Relaxed structures from a DFT study of interstitial H in amorphous In-Ga-Zn oxide (In:Ga:Zn = 1:3:2)

They can include metastable forms and reference structures, such as a clean host or a free molecule. Learned potentials proposed many of the starting structures, and made any amorphous part.

A periodic cell (Ga36HIn12O96Zn24, charge -1), relaxed in HSE06:
169
Lattice="12.8426 0 0 0 12.8426 0 0 0 12.8426" pbc="T T T"
In 8.869 2.781 0.114
In 2.252 3.116 0.184
O 8.328 11.91 0.158
O 7.135 1.571 0.338
O 3.979 8.692 0.309
Ga 10.14 12.186 0.259
Ga 5.885 2.946 0.429
Zn 10.142 7.709 0.384
O 6.378 9.904 0.354
Zn 0.112 5.799 0.481
In 3.477 6.541 0.472
Zn 12.062 2.784 0.699
O 0.751 12.07 0.698
O 10.427 3.667 1.109
O 1.545 6.973 1.07
O 2.212 1.267 1.255
O 4.265 2.971 1.263
O 0.683 4.078 1.331
O 11.323 6.463 1.305
Zn 0.663 8.549 1.343
O 9.744 9.379 1.285
In 4.492 10.591 1.287
O 6.739 4.236 1.397
In 7.268 6.202 1.391
Ga 7.34 0.047 1.513
Zn 7.801 9.593 1.719
O 10.793 12.005 1.944
O 5.471 12.587 1.925
Zn 4.102 1.194 2.062
Ga 10.499 5.112 2.253
O 4.177 5.865 2.283
O 6.981 7.928 2.386
O 12.676 9.894 2.397
Ga 10.858 10.17 2.449
Ga 1.073 11.316 2.355
O 8.771 1.262 2.46
O 2.684 10.487 2.487
O 11.882 1.877 2.739
O 7.792 11.441 2.698
Zn 1.021 1.585 2.766
Zn 5.241 4.178 2.799
O 8.843 5.65 2.775
Ga 10.526 0.703 2.957
Zn 0.633 4.817 3.137
O 5.112 9.82 3.275
O 6.205 2.379 3.358
O 1.098 12.63 3.633
Zn 6.03 11.471 3.684
O 11.525 4.718 3.791
Ga 3.289 6.154 3.824
O 3.428 1.674 3.871
Ga 7.964 2.178 3.875
O 1.472 6.378 3.879
Zn 5.854 7.995 3.887
O 1.113 3.122 4.053
O 10.2 10.06 4.142
O 6.312 5.335 4.264
Ga 8.145 5.231 4.443
In 3.368 9.802 4.449
Zn 8.914 11.552 4.369
Zn 12.038 2.923 4.527
O 10.23 0.161 4.646
O 3.76 4.482 4.558
Ga 2.578 0.121 4.696
O 8.831 3.533 4.74
O 3.955 7.632 4.738
O 4.429 12.291 4.707
In 5.366 1.307 4.92
O 11.815 7.549 4.902
Ga 0.799 7.601 5.093
O 1.402 9.331 5.087
Ga 2.644 3.054 5.154
O 7.219 11.415 5.331
Zn 10.997 5.841 5.355
Ga 10.883 9.008 5.449
O 7.503 1.348 5.51
O 6.951 8.344 5.515
O 9.104 6.288 5.63
Ga 5.368 4.616 5.732
O 2.447 11.46 5.884
O 2.273 1.333 6.057
O 4.87 2.843 6.241
Ga 6.506 9.949 6.223
O 4.678 10.051 6.237
Zn 11.139 0.278 6.351
O 12.055 2.231 6.447
Ga 0.804 10.72 6.403
Ga 8.306 7.653 6.554
O 12.003 9.837 6.628
Zn 8.108 3 6.676
O 1.484 6.981 6.686
Zn 3.471 7.259 6.674
Ga 4.145 11.758 6.747
O 1.883 3.706 6.822
O 6.955 4.567 6.803
O 12.004 5.099 6.846
O 9.603 8.922 6.781
O 5.376 0.276 7.021
O 4.511 5.648 7.034
O 12.806 12.349 7.017
In 7.593 12.684 7.104
Ga 1.067 2.049 7.216
O 9.621 12.337 7.321
Ga 11.391 3.561 7.643
Zn 10.167 10.587 7.743
Ga 5.343 1.954 7.839
Ga 0.55 5.867 7.818
O 7.194 10.577 7.806
O 9.582 3.5 7.892
Zn 3.279 4.41 8.085
O 7.17 1.781 8.195
O 7.445 7.537 8.192
In 6.34 5.769 8.337
O 3.708 8.304 8.284
O 1.191 10.196 8.256
Zn 12.495 8.929 8.379
O 3.665 11.582 8.529
Ga 2.931 9.911 8.733
O 1.113 1.406 8.922
O 4.221 2.892 8.924
O 12.383 7.11 8.861
O 1.835 5.323 9.032
In 0.225 12.249 9.075
O 12.181 3.626 9.256
O 11.368 10.286 9.297
In 7.092 9.284 9.392
Ga 9.1 4.048 9.57
O 4.751 5.821 9.671
O 11.59 0.802 9.867
O 7.495 4.981 9.93
Ga 4.174 7.571 9.907
Zn 7.24 1.336 10.118
Ga 12.835 2.229 10.207
O 5.382 0.756 10.252
O 10.092 5.453 10.277
O 8.563 12.728 10.32
Ga 11.574 6.523 10.416
O 3.45 9.842 10.471
O 6.301 10.923 10.522
Ga 4.325 2.203 10.624
O 8.949 2.515 10.619
O 5.806 8.181 10.581
In 4.44 11.733 10.571
Ga 10.002 0.957 10.655
O 8.713 9.837 10.661
Ga 1.816 5.73 10.796
Ga 10.523 9.685 10.814
O 1.087 12.069 10.965
O 2.787 7.285 11.088
Zn 5.664 5.18 11.226
Zn 8.547 5.979 11.317
Ga 7.827 11.348 11.337
O 0.092 5.802 11.397
O 10.905 7.994 11.352
O 5.536 3.296 11.506
O 2.882 1.657 11.555
Zn 2.471 9.096 11.906
O 0.317 2.424 11.991
O 11.106 11.071 11.979
O 2.837 4.848 12.073
Ga 0.123 11.05 12.156
H 8.323 4.393 12.319
Ga 5.731 8.386 12.429
O 0.675 9.361 12.39
Ga 2.147 0.147 12.507
O 10.272 1.099 12.53
O 3.624 11.837 12.533
O 5.589 6.501 12.692
O 8.345 7.137 12.721

A periodic cell (Ga36HIn12O96Zn24, charge -1), relaxed in r2SCAN:
169
Lattice="12.8426 0 0 0 12.8426 0 0 0 12.8426" pbc="T T T"
In 2.254 3.084 0.181
Ga 6.01 2.797 0.326
O 3.966 8.598 0.254
Ga 10.116 12.121 0.323
O 7.138 1.317 0.367
In 3.553 6.474 0.425
Zn 10.067 7.499 0.482
O 6.333 9.802 0.469
In 8.906 2.643 0.561
Zn 0.139 5.763 0.566
Zn 12.09 2.755 0.735
O 7.304 4.066 0.679
O 0.795 11.995 0.806
O 10.533 3.831 0.99
In 7.801 6.203 1.107
O 1.614 6.927 1.059
O 4.432 2.945 1.205
O 2.247 1.256 1.252
O 9.702 9.277 1.262
In 4.444 10.446 1.306
Ga 7.139 12.523 1.267
O 0.725 4.047 1.373
Zn 0.609 8.425 1.399
O 11.447 6.533 1.508
Zn 7.754 9.439 1.81
O 5.382 12.441 1.929
Zn 4.117 1.118 1.958
O 10.729 11.921 2.022
Ga 10.576 5.101 2.341
O 4.144 5.707 2.26
O 7.141 7.702 2.432
Ga 1.078 11.182 2.437
O 9.021 1.556 2.503
O 12.641 9.792 2.458
Ga 10.81 10.051 2.471
O 2.693 10.345 2.536
O 7.795 11.415 2.633
O 11.956 1.855 2.72
Zn 1.059 1.502 2.773
Zn 5.176 4.125 2.825
O 8.846 5.327 2.874
Ga 10.61 0.678 2.997
Zn 0.663 4.731 3.19
O 6.318 2.584 3.316
O 5.205 9.639 3.296
Zn 6.061 11.334 3.712
O 1.145 12.554 3.663
O 3.498 1.613 3.796
Ga 3.249 6.088 3.794
Ga 8.054 2.231 3.922
O 11.572 4.647 3.884
O 1.437 6.353 3.864
Zn 5.974 7.708 3.921
O 1.142 3.023 4.079
O 10.089 9.946 4.152
O 6.27 5.381 4.282
Zn 8.927 11.548 4.34
In 3.448 9.645 4.464
Ga 2.687 0.031 4.647
Zn 12.079 2.858 4.613
O 3.72 4.424 4.574
Ga 8.108 5.205 4.572
O 10.279 0.089 4.671
O 4.53 12.226 4.691
In 5.419 1.304 4.786
O 3.995 7.494 4.752
O 8.78 3.503 5.027
O 11.767 7.545 4.997
Ga 0.757 7.587 5.084
O 1.456 9.274 5.081
Ga 2.649 2.965 5.211
O 7.478 1.102 5.276
O 7.285 11.237 5.326
Zn 11.023 5.795 5.423
Ga 10.852 9.048 5.54
Ga 5.319 4.605 5.74
O 9.147 6.249 5.712
O 6.957 8.114 5.708
O 2.544 11.387 5.851
O 2.379 1.217 6.04
O 4.909 2.791 6.192
Ga 6.581 9.805 6.246
O 4.757 9.936 6.236
Zn 11.123 0.141 6.413
Ga 0.87 10.767 6.364
O 11.998 2.188 6.5
O 12.059 9.949 6.542
O 1.445 6.908 6.659
Zn 3.411 7.191 6.657
Ga 8.386 7.554 6.739
Ga 4.245 11.662 6.713
O 1.791 3.509 6.84
O 6.951 4.668 6.772
Zn 8.141 3.123 6.887
O 5.451 0.217 6.997
O 11.955 5.095 6.976
O 9.662 8.865 6.969
O 0.082 12.499 7.001
In 7.588 12.703 7.027
O 4.422 5.564 7.095
Ga 1.011 1.734 7.172
O 9.573 12.29 7.368
Ga 5.301 1.879 7.817
Ga 11.421 3.512 7.758
O 7.299 10.45 7.837
Ga 0.488 5.936 7.88
Zn 3.117 4.29 8.042
O 9.609 3.474 8.123
Zn 9.624 10.536 8.111
O 7.15 1.902 8.159
O 1.199 10.268 8.207
O 3.54 8.207 8.296
Zn 12.456 9.035 8.272
In 6.251 5.677 8.377
O 7.596 7.4 8.469
O 3.838 11.428 8.489
Ga 2.898 9.875 8.767
O 4.171 2.874 8.862
O 12.438 7.255 8.928
O 1.089 1.312 8.966
O 1.777 5.299 9.049
In 0.117 12.163 9.144
O 11.511 10.427 9.306
O 12.117 3.611 9.422
In 6.951 9.279 9.505
Ga 9.228 4.141 9.799
O 4.786 5.683 9.811
Ga 4.012 7.344 9.847
O 5.322 0.717 10.044
O 11.519 0.82 9.953
O 7.526 5.001 9.995
O 10.073 5.742 10.109
O 8.946 10.253 10.134
Zn 7.102 1.705 10.191
O 8.475 0.301 10.267
Ga 0.006 2.168 10.252
Zn 8.476 6.747 10.341
Ga 4.274 2.145 10.54
Ga 11.598 6.683 10.476
O 5.364 8.383 10.482
O 3.088 10.066 10.547
O 6.329 10.95 10.635
In 4.409 11.712 10.587
Ga 9.993 1.183 10.816
Ga 1.721 5.652 10.834
Ga 10.63 9.809 10.803
O 9.046 2.789 11.027
Ga 7.938 11.599 11.034
O 2.662 7.226 11.068
O 1.019 12.13 11.073
O 5.732 3.071 11.329
Zn 5.941 5.063 11.306
O 10.717 8.078 11.376
O 7.691 8.162 11.368
O 0.011 5.818 11.472
O 2.905 1.629 11.564
H 8.386 8.594 11.878
Zn 2.405 8.995 11.932
O 0.35 2.38 12.039
O 2.842 4.784 12.038
O 11.144 11.078 12.054
Ga 0.162 11.004 12.248
Ga 5.755 8.35 12.322
O 0.592 9.269 12.439
Ga 2.142 0.098 12.521
O 3.671 11.864 12.596
O 10.284 1.053 12.685
O 5.709 6.457 12.665
O 8.348 11.727 12.828

A periodic cell (Ga36HIn12O96Zn24, charge -1), relaxed in HSE06:
169
Lattice="12.8426 0 0 0 12.8426 0 0 0 12.8426" pbc="T T T"
In 2.236 3.085 0.16
Ga 6.019 2.797 0.326
O 3.956 8.595 0.257
Ga 10.098 12.114 0.328
O 7.143 1.318 0.396
In 3.543 6.475 0.439
Zn 10.072 7.504 0.484
O 6.315 9.789 0.47
In 8.906 2.641 0.57
Zn 0.143 5.765 0.558
Zn 12.093 2.764 0.744
O 7.313 4.063 0.672
O 0.817 11.995 0.802
O 10.526 3.821 0.998
In 7.812 6.201 1.109
O 1.611 6.936 1.054
O 2.243 1.27 1.233
O 4.442 2.943 1.196
O 9.71 9.28 1.276
In 4.441 10.439 1.308
Ga 7.119 12.511 1.263
O 0.727 4.05 1.369
Zn 0.609 8.442 1.378
O 11.446 6.519 1.503
Zn 7.753 9.425 1.798
Zn 4.109 1.127 1.948
O 5.367 12.432 1.917
O 10.713 11.926 2.024
Ga 10.572 5.098 2.338
O 4.129 5.71 2.267
O 7.132 7.691 2.424
O 12.646 9.809 2.45
Ga 1.094 11.184 2.431
O 9.034 1.581 2.515
Ga 10.818 10.059 2.475
O 2.702 10.342 2.539
O 7.779 11.418 2.63
O 11.964 1.842 2.73
Zn 1.072 1.502 2.776
Zn 5.157 4.122 2.824
O 8.848 5.33 2.879
Ga 10.607 0.683 2.999
Zn 0.655 4.739 3.189
O 6.309 2.588 3.313
O 5.194 9.644 3.298
Zn 6.055 11.332 3.721
O 1.167 12.553 3.652
O 3.489 1.613 3.793
Ga 3.251 6.087 3.806
Ga 8.038 2.229 3.918
O 11.565 4.648 3.883
O 1.443 6.353 3.871
Zn 5.979 7.713 3.921
O 1.143 3.033 4.076
O 10.109 9.949 4.156
O 6.27 5.375 4.296
Zn 8.924 11.537 4.326
In 3.449 9.637 4.464
Zn 12.087 2.86 4.608
O 3.719 4.423 4.582
Ga 8.106 5.201 4.568
Ga 2.689 0.032 4.654
O 10.275 0.086 4.667
O 4.534 12.25 4.702
In 5.405 1.322 4.766
O 3.992 7.494 4.756
O 8.746 3.495 5.034
O 11.779 7.549 5.002
Ga 0.767 7.59 5.088
O 1.474 9.271 5.089
O 7.45 1.065 5.227
Ga 2.637 2.97 5.208
O 7.29 11.22 5.332
Zn 11.026 5.804 5.427
Ga 10.864 9.048 5.542
Ga 5.319 4.608 5.747
O 9.141 6.238 5.716
O 6.965 8.116 5.707
O 2.548 11.393 5.855
O 2.36 1.224 6.029
O 4.922 2.789 6.181
O 4.762 9.947 6.221
Ga 6.58 9.798 6.252
Zn 11.113 0.122 6.411
Ga 0.879 10.768 6.377
O 12.007 2.197 6.504
O 12.08 9.933 6.537
O 1.446 6.906 6.66
Zn 3.411 7.182 6.667
Ga 8.389 7.553 6.734
Ga 4.251 11.665 6.712
O 1.804 3.502 6.845
O 6.938 4.672 6.791
Zn 8.151 3.157 6.911
O 5.46 0.212 7.013
O 11.962 5.099 6.981
O 9.666 8.859 6.959
O 0.067 12.483 7.011
In 7.581 12.714 6.982
O 4.425 5.558 7.102
Ga 1.009 1.744 7.174
O 9.544 12.288 7.36
Ga 5.313 1.887 7.795
Ga 11.428 3.519 7.76
O 7.304 10.412 7.845
Ga 0.489 5.947 7.885
O 7.153 1.898 8.145
O 9.621 3.491 8.135
Zn 3.122 4.282 8.056
Zn 9.567 10.531 8.104
O 1.21 10.273 8.211
O 3.551 8.214 8.298
Zn 12.459 9.05 8.282
In 6.26 5.684 8.383
O 7.595 7.395 8.461
O 3.856 11.42 8.487
Ga 2.906 9.879 8.763
O 4.182 2.848 8.862
O 12.434 7.26 8.926
O 1.072 1.308 8.96
O 1.772 5.296 9.052
In 0.109 12.169 9.146
O 11.525 10.438 9.319
O 12.124 3.601 9.417
In 6.951 9.265 9.514
Ga 9.239 4.145 9.813
O 4.798 5.696 9.801
Ga 4.017 7.351 9.847
O 11.517 0.818 9.971
O 7.532 5.001 9.993
O 5.329 0.698 10.087
O 10.08 5.743 10.126
O 8.953 10.252 10.136
Zn 7.1 1.679 10.172
O 8.481 0.298 10.286
Ga 0.001 2.163 10.251
Zn 8.478 6.738 10.346
Ga 4.284 2.129 10.543
Ga 11.599 6.694 10.475
O 5.365 8.384 10.487
O 3.099 10.069 10.539
O 6.34 10.939 10.625
In 4.426 11.693 10.587
Ga 9.993 1.185 10.829
Ga 1.721 5.661 10.832
Ga 10.637 9.821 10.802
O 9.06 2.791 11.029
Ga 7.941 11.591 11.031
O 2.663 7.228 11.053
O 1.012 12.138 11.071
O 5.727 3.066 11.334
Zn 5.935 5.059 11.302
O 10.726 8.092 11.368
O 7.69 8.159 11.355
O 0.015 5.836 11.464
O 2.9 1.637 11.556
H 8.383 8.586 11.866
Zn 2.407 8.994 11.916
O 0.342 2.395 12.032
O 2.821 4.798 12.054
O 11.141 11.08 12.066
Ga 5.739 8.339 12.328
Ga 0.158 11.022 12.25
O 0.6 9.293 12.432
Ga 2.154 0.098 12.51
O 3.674 11.858 12.582
O 10.264 1.043 12.693
O 5.682 6.454 12.659
O 8.333 11.723 12.826

A periodic cell (Ga36HIn12O96Zn24, charge -1), relaxed in r2SCAN:
169
Lattice="12.8426 0 0 0 12.8426 0 0 0 12.8426" pbc="T T T"
O 8.372 11.726 0.049
In 2.229 3.106 0.176
O 4.03 8.626 0.181
O 7.133 1.374 0.275
Ga 5.97 2.837 0.297
Ga 10.175 12.175 0.286
In 3.587 6.514 0.392
Zn 10.099 7.565 0.403
In 8.892 2.674 0.488
Zn 0.157 5.825 0.559
O 6.343 9.633 0.61
Zn 12.072 2.821 0.718
O 7.282 4.054 0.736
O 0.805 12.007 0.794
O 10.485 3.844 1.015
In 7.757 6.147 1
O 1.65 6.956 1.063
O 4.421 2.949 1.216
O 2.232 1.28 1.259
O 9.813 9.288 1.286
Zn 8.045 9.966 1.314
In 4.463 10.443 1.288
O 0.704 4.087 1.364
O 11.412 6.55 1.448
Zn 0.693 8.483 1.405
Ga 7.21 12.758 1.392
H 6.414 8.247 1.815
O 5.434 12.5 1.949
Zn 4.101 1.124 1.974
O 10.758 11.954 1.999
O 4.129 5.705 2.231
Ga 10.557 5.152 2.328
O 6.831 7.529 2.329
O 8.916 1.48 2.45
Ga 1.115 11.219 2.426
O 12.695 9.817 2.482
Ga 10.886 10.104 2.505
O 2.709 10.348 2.519
O 7.85 11.532 2.648
O 11.918 1.889 2.708
Zn 1.032 1.525 2.774
Zn 5.126 4.104 2.834
O 8.83 5.514 2.818
Ga 10.577 0.704 2.973
Zn 0.648 4.75 3.186
O 6.309 2.562 3.33
O 5.206 9.642 3.28
Zn 6.079 11.32 3.686
O 1.156 12.58 3.658
O 3.504 1.635 3.813
Ga 3.229 6.098 3.757
O 1.421 6.377 3.84
Ga 8.052 2.241 3.921
O 11.551 4.683 3.857
Zn 5.908 7.672 4.024
O 1.124 3.044 4.078
O 10.141 10.029 4.168
O 6.272 5.414 4.293
Zn 8.944 11.576 4.404
O 3.725 4.439 4.541
Ga 8.115 5.235 4.517
In 3.455 9.669 4.46
Zn 12.052 2.892 4.604
Ga 2.688 0.058 4.661
O 10.247 0.176 4.665
O 3.966 7.501 4.737
O 4.532 12.233 4.676
In 5.428 1.299 4.82
O 8.841 3.558 4.916
O 11.753 7.575 4.943
Ga 0.744 7.612 5.066
O 1.472 9.288 5.084
Ga 2.651 2.987 5.205
O 7.269 11.352 5.335
O 7.503 1.294 5.437
Zn 11.012 5.832 5.405
O 7.076 8.288 5.495
Ga 10.866 9.073 5.544
Ga 5.317 4.615 5.742
O 9.133 6.272 5.67
O 2.55 11.408 5.858
O 2.346 1.247 6.039
O 4.858 2.81 6.183
O 4.784 9.944 6.215
Ga 6.613 9.873 6.258
Zn 11.121 0.191 6.406
Ga 0.871 10.79 6.37
O 11.98 2.218 6.493
O 1.405 6.891 6.627
Zn 3.362 7.183 6.64
Ga 8.371 7.616 6.639
O 12.091 9.923 6.555
Ga 4.255 11.66 6.715
Zn 8.121 3.065 6.812
O 1.805 3.559 6.835
O 6.931 4.603 6.78
O 11.926 5.103 6.946
O 9.654 8.907 6.941
O 5.427 0.249 6.984
O 0.06 12.505 6.988
O 4.429 5.598 7.063
In 7.575 12.726 7.107
Ga 1.007 1.807 7.177
O 9.58 12.316 7.353
Ga 11.367 3.538 7.743
Ga 5.291 1.919 7.801
Ga 0.475 5.912 7.863
O 7.298 10.494 7.869
O 9.552 3.529 8.098
Zn 3.155 4.33 8.054
Zn 9.641 10.566 8.115
O 7.12 1.895 8.209
O 7.42 7.489 8.213
O 1.199 10.314 8.21
O 3.408 8.208 8.268
Zn 12.488 9.033 8.296
In 6.312 5.73 8.364
O 3.896 11.405 8.491
Ga 2.891 9.897 8.773
O 4.127 2.837 8.864
O 12.405 7.23 8.903
O 1.07 1.345 8.957
O 1.773 5.307 9.038
In 0.114 12.183 9.133
O 11.54 10.421 9.322
O 12.115 3.652 9.381
In 7.069 9.174 9.53
O 4.736 5.676 9.712
Ga 9.143 4.217 9.768
Ga 3.98 7.343 9.781
O 11.495 0.861 9.918
O 7.5 5.097 10.049
O 5.32 0.682 10.119
O 8.991 10.312 10.101
Zn 7.072 1.698 10.226
Ga 12.825 2.207 10.234
O 8.448 0.292 10.304
O 10.035 5.723 10.315
O 5.257 8.48 10.365
Ga 4.244 2.105 10.537
Ga 11.595 6.656 10.463
O 2.982 10.164 10.552
In 4.456 11.656 10.603
O 6.354 10.862 10.738
Ga 9.964 1.22 10.763
Ga 1.73 5.654 10.825
Ga 10.621 9.798 10.802
O 8.996 2.814 10.985
O 2.668 7.228 11.053
Ga 7.946 11.571 11.06
O 0.992 12.191 11.075
Zn 5.832 5.066 11.216
Zn 8.554 6.618 11.193
O 5.683 3.087 11.313
O 10.804 8.088 11.394
O 7.641 8.236 11.354
O 0.027 5.822 11.469
O 2.874 1.637 11.577
Zn 2.442 8.997 11.916
O 0.318 2.448 12.019
O 2.855 4.792 12.032
Ga 5.872 8.347 12.145
O 11.159 11.075 12.053
Ga 0.184 11.011 12.223
O 0.631 9.289 12.448
Ga 2.156 0.101 12.522
O 10.276 1.096 12.643
O 5.692 6.442 12.588
O 3.697 11.874 12.625

A periodic cell (Ga36HIn12O96Zn24, charge -1), relaxed in HSE06:
169
Lattice="12.8426 0 0 0 12.8426 0 0 0 12.8426" pbc="T T T"
O 8.351 11.708 0.028
In 2.216 3.108 0.143
O 4.019 8.625 0.179
O 7.135 1.368 0.313
Ga 5.983 2.834 0.293
Ga 10.145 12.173 0.3
In 3.575 6.523 0.404
Zn 10.119 7.581 0.432
In 8.896 2.662 0.507
Zn 0.164 5.843 0.57
O 6.328 9.621 0.622
Zn 12.083 2.835 0.721
O 7.299 4.051 0.701
O 0.819 12.018 0.788
O 10.484 3.839 1.007
In 7.763 6.135 1.018
O 1.651 6.974 1.079
O 2.226 1.296 1.227
O 4.426 2.945 1.192
O 9.808 9.295 1.317
Zn 8.035 9.954 1.322
In 4.444 10.429 1.285
Ga 7.142 12.698 1.335
O 0.712 4.092 1.359
Zn 0.738 8.532 1.401
O 11.403 6.529 1.464
H 6.41 8.232 1.827
Zn 4.083 1.129 1.946
O 5.388 12.473 1.922
O 10.728 11.968 2.009
O 4.11 5.713 2.24
Ga 10.55 5.132 2.329
O 6.823 7.513 2.335
Ga 1.12 11.233 2.415
O 8.972 1.561 2.47
O 12.694 9.846 2.478
Ga 10.89 10.123 2.516
O 2.693 10.324 2.504
O 7.821 11.549 2.629
O 11.94 1.883 2.719
Zn 1.052 1.534 2.768
Zn 5.077 4.097 2.824
O 8.82 5.469 2.83
Ga 10.584 0.723 2.982
Zn 0.631 4.751 3.185
O 6.295 2.603 3.31
O 5.183 9.644 3.274
O 1.18 12.587 3.64
Zn 6.069 11.307 3.697
O 3.491 1.636 3.795
Ga 3.218 6.097 3.768
Ga 8.028 2.252 3.903
O 11.533 4.669 3.866
O 1.416 6.367 3.861
Zn 5.904 7.635 4.038
O 1.13 3.055 4.079
O 10.152 10.035 4.176
O 6.269 5.436 4.329
In 3.448 9.658 4.45
Zn 8.937 11.584 4.376
O 3.72 4.439 4.547
Ga 8.105 5.231 4.529
Zn 12.07 2.883 4.61
Ga 2.69 0.06 4.66
O 10.261 0.165 4.663
O 3.954 7.497 4.74
O 4.535 12.255 4.675
In 5.407 1.321 4.768
O 8.764 3.54 4.973
O 11.758 7.58 4.954
Ga 0.746 7.615 5.075
O 1.481 9.285 5.081
Ga 2.64 2.992 5.206
O 7.457 1.166 5.284
O 7.279 11.29 5.332
Zn 11.021 5.837 5.414
O 7.061 8.254 5.518
Ga 10.873 9.079 5.549
O 9.131 6.255 5.681
Ga 5.311 4.626 5.756
O 2.554 11.41 5.845
O 2.339 1.251 6.024
O 4.885 2.808 6.158
O 4.78 9.951 6.193
Ga 6.6 9.841 6.262
Zn 11.116 0.153 6.41
Ga 0.882 10.784 6.376
O 11.992 2.224 6.507
O 1.4 6.905 6.64
Ga 8.369 7.598 6.646
O 12.107 9.908 6.558
Zn 3.359 7.177 6.65
Ga 4.262 11.666 6.696
O 1.817 3.541 6.843
O 6.906 4.628 6.819
Zn 8.149 3.156 6.876
O 9.65 8.891 6.929
O 5.441 0.246 6.983
O 11.94 5.114 6.959
O 0.056 12.489 6.997
In 7.567 12.753 7.009
O 4.416 5.59 7.076
Ga 1.009 1.8 7.178
O 9.538 12.307 7.337
Ga 5.309 1.924 7.766
Ga 11.396 3.548 7.757
Ga 0.471 5.94 7.881
O 7.299 10.436 7.872
O 9.586 3.566 8.135
Zn 3.15 4.32 8.069
Zn 9.467 10.543 8.068
O 7.145 1.897 8.15
O 7.424 7.478 8.223
O 1.231 10.314 8.195
O 3.442 8.214 8.269
Zn 12.496 9.057 8.315
In 6.305 5.745 8.392
O 3.926 11.403 8.473
Ga 2.918 9.904 8.754
O 4.159 2.824 8.852
O 12.398 7.243 8.919
O 1.067 1.329 8.951
O 1.771 5.317 9.044
In 0.124 12.178 9.138
O 12.15 3.643 9.384
O 11.64 10.435 9.401
In 7.054 9.148 9.545
O 4.741 5.686 9.723
Ga 9.159 4.233 9.805
Ga 3.978 7.347 9.789
O 11.5 0.861 9.933
O 5.343 0.676 10.126
O 7.509 5.106 10.06
O 9.014 10.3 10.08
Zn 7.093 1.679 10.184
Ga 12.834 2.192 10.232
O 8.465 0.284 10.311
O 10.046 5.732 10.349
O 5.259 8.466 10.383
Ga 4.269 2.097 10.527
Ga 11.594 6.682 10.482
O 3.01 10.174 10.527
In 4.478 11.653 10.588
O 6.367 10.859 10.713
Ga 9.97 1.22 10.774
Ga 1.721 5.669 10.828
Ga 10.643 9.815 10.804
O 8.998 2.807 10.98
O 2.658 7.239 11.042
Ga 7.963 11.553 11.032
O 0.995 12.202 11.077
Zn 5.836 5.063 11.227
Zn 8.546 6.621 11.21
O 5.689 3.082 11.313
O 10.804 8.107 11.411
O 7.633 8.243 11.36
O 0.028 5.848 11.477
O 2.887 1.645 11.556
Zn 2.448 9.016 11.886
O 0.322 2.453 12.012
O 2.832 4.814 12.047
O 11.147 11.078 12.084
Ga 5.868 8.333 12.16
Ga 0.172 11.036 12.224
Ga 2.167 0.102 12.499
O 0.651 9.326 12.451
O 10.252 1.085 12.647
O 5.672 6.441 12.599
O 3.7 11.868 12.6
